Relaxed surfaces of C9Si9O4Al2 (P3m1)

Miller indices refer to the conventional cell with roughly a = 3.0 Å, c = 29.5 Å. A slab's termination, or an adsorbate's site, needn't be the most stable one. Unless it was free, the lattice is the bulk crystal's, which may come from another functional.

A (0001) slab (2 Al, 9 C, 4 O and 9 Si atoms), relaxed in r2SCAN+rVV10 with the first 14 atoms held:
24
Lattice="3.0423 0 0 -1.5212 2.6347 0 0 0 41.4335" pbc="T T F"
Si 0 0 12.965
C 0 1.756 13.601
Si 0 1.756 15.483
C 1.521 0.878 16.117
Si 1.521 0.878 17.997
C 0 0 18.648
C 0 0 20.268
Si 0 1.756 20.919
C 0 1.756 22.799
Si 1.521 0.878 23.433
C 1.521 0.878 25.315
Si 0 0 25.951
C 0 0 27.832
Si 0 1.756 28.468
O 0 0 6.943
Al 0 1.756 7.548
O 1.521 0.878 8.807
Si 1.521 0.878 10.459
C 0 0 11.079
C 0 1.756 30.354
Si 1.521 0.878 30.974
O 1.521 0.878 32.627
Al 0 0 33.886
O 0 1.756 34.491

A (0001) slab (4 Al, 18 C, 8 O and 18 Si atoms), relaxed in r2SCAN+rVV10 with the first 26 atoms held:
48
Lattice="3.0423 0 0 -1.5212 2.6347 0 0 0 71.2649" pbc="T T F"
C 0 0 20.268
Si 0 1.756 20.919
C 0 1.756 22.799
Si 1.521 0.878 23.433
C 1.521 0.878 25.315
Si 0 0 25.951
C 0 0 27.832
Si 0 1.756 28.468
C 0 1.756 30.354
Si 1.521 0.878 30.974
O 1.521 0.878 32.626
Al 0 0 33.885
O 0 1.756 34.473
O 0 0 36.791
Al 0 1.756 37.38
O 1.521 0.878 38.639
Si 1.521 0.878 40.291
C 0 0 40.911
Si 0 0 42.797
C 0 1.756 43.433
Si 0 1.756 45.314
C 1.521 0.878 45.949
Si 1.521 0.878 47.828
C 0 0 48.48
C 0 0 50.099
Si 0 1.756 50.751
O 0 0 6.943
Al 0 1.756 7.548
O 1.521 0.878 8.807
Si 1.521 0.878 10.459
C 0 0 11.079
Si 0 0 12.965
C 0 1.756 13.601
Si 0 1.756 15.483
C 1.521 0.878 16.117
Si 1.521 0.878 17.997
C 0 0 18.648
C 0 1.756 52.63
Si 1.521 0.878 53.265
C 1.521 0.878 55.147
Si 0 0 55.782
C 0 0 57.664
Si 0 1.756 58.3
C 0 1.756 60.186
Si 1.521 0.878 60.806
O 1.521 0.878 62.458
Al 0 0 63.717
O 0 1.756 64.322
